Relaxed crystal structures

MnScAsO6 (P312), relaxed in r2SCAN+U:
{"group": "P312", "cell": {"a": 4.831, "c": 4.557}, "sites": [["Sc", "1a", 0, 0, 0], ["Mn", "1d", "1/3", "2/3", 0.5], ["As", "1f", "2/3", "1/3", 0.5], ["O", "6l", -0.0094, 0.3536, 0.7234]]}

MnAlAsO6 (P312), relaxed in r2SCAN+U:
{"group": "P312", "cell": {"a": 4.725, "c": 4.205}, "sites": [["Al", "1a", 0, 0, 0], ["Mn", "1d", "1/3", "2/3", 0.5], ["As", "1f", "2/3", "1/3", 0.5], ["O", "6l", -0.0083, 0.3382, 0.7398]]}

MnInAsO6 (P312), relaxed in r2SCAN+U:
{"group": "P312", "cell": {"a": 4.87, "c": 4.585}, "sites": [["In", "1a", 0, 0, 0], ["Mn", "1d", "1/3", "2/3", 0.5], ["As", "1f", "2/3", "1/3", 0.5], ["O", "6l", -0.0088, 0.3601, 0.7217]]}

MnSnGeO6 (P312), relaxed in r2SCAN+U:
{"group": "P312", "cell": {"a": 4.871, "c": 4.423}, "sites": [["Sn", "1a", 0, 0, 0], ["Mn", "1d", "1/3", "2/3", 0.5], ["Ge", "1f", "2/3", "1/3", 0.5], ["O", "6l", -0.0012, 0.352, 0.7321]]}

MnSnSiO6 (P312), relaxed in r2SCAN+U:
{"group": "P312", "cell": {"a": 4.759, "c": 4.391}, "sites": [["Sn", "1a", 0, 0, 0], ["Mn", "1d", "1/3", "2/3", 0.5], ["Si", "1f", "2/3", "1/3", 0.5], ["O", "6l", -0.0157, 0.3495, 0.7262]]}

MnSnGeO6 (P-31c), relaxed in r2SCAN+U:
{"group": "P-31c", "cell": {"a": 4.871, "c": 8.846}, "sites": [["Sn", "2b", 0, 0, 0], ["Mn", "2c", "1/3", "2/3", 0.25], ["Ge", "2d", "2/3", "1/3", 0.25], ["O", "12i", -0.0012, 0.3521, 0.3661]]}

MnSnGeO6 (Pna21), relaxed in r2SCAN+U:
{"group": "Pna2_1", "cell": {"a": 4.927, "b": 5.456, "c": 13.374}, "sites": [["Sn", "4a", 0.2478, 0.9285, 0], ["Mn", "4a", 0.7746, 0.1033, 0.172], ["Ge", "4a", 0.7239, 0.0987, 0.828], ["O", "4a", 0.4578, 0.1564, 0.0951], ["O", "4a", 0.0427, 0.1539, 0.9041], ["O", "4a", 0.9125, 0.8678, 0.0837], ["O", "4a", 0.5863, 0.8688, 0.9176], ["O", "4a", 0.1078, 0.1303, 0.2451], ["O", "4a", 0.3963, 0.1305, 0.7558]]}

MnSnGeO6 (P42nm), relaxed in r2SCAN+U:
{"group": "P4_2nm", "cell": {"a": 4.526, "c": 8.97}, "sites": [["Mn", "2a", 0, 0, 0], ["Sn", "2a", 0, 0, 0.3329], ["Ge", "2a", 0, 0, 0.6657], ["O", "4c", 0.2003, 0.2003, 0.5096], ["O", "4c", 0.1815, 0.1815, 0.8316], ["O", "4c", 0.2014, 0.2014, 0.1571]]}
